Relaxed surfaces of Sc2BiP (R-3m)

Miller indices refer to the conventional cell with roughly a = 3.9 Å, c = 20.5 Å. A slab's termination, or an adsorbate's site, needn't be the most stable one. Unless it was free, the lattice is the bulk crystal's, which may come from another functional.

A (10-14) slab (6 Bi, 6 P and 12 Sc atoms), relaxed in r2SCAN:
24
Lattice="3.9296 0 0 0 8.1347 0 0 0 29.3045" pbc="T T F"
Bi 1.965 2.365 7.25
P 1.965 6.473 7.634
Sc 0 4.67 7.661
Sc 0 0.144 7.81
Sc 1.965 6.587 10.3
P 0 0.284 10.418
Sc 1.965 2.108 10.473
Bi 0 4.325 10.484
Sc 0 0.372 13.091
P 1.965 2.183 13.201
Bi 1.965 6.249 13.255
Sc 0 4 13.42
Sc 1.965 2.236 15.885
P 0 4.054 16.103
Bi 0 8.122 16.05
Sc 1.965 5.864 16.213
Bi 1.965 1.911 18.821
Sc 0 4.128 18.831
P 1.965 5.952 18.886
Sc 0 7.784 19.004
Sc 1.965 6.093 21.495
Sc 1.965 1.567 21.644
P 0 7.898 21.671
Bi 0 3.871 22.054
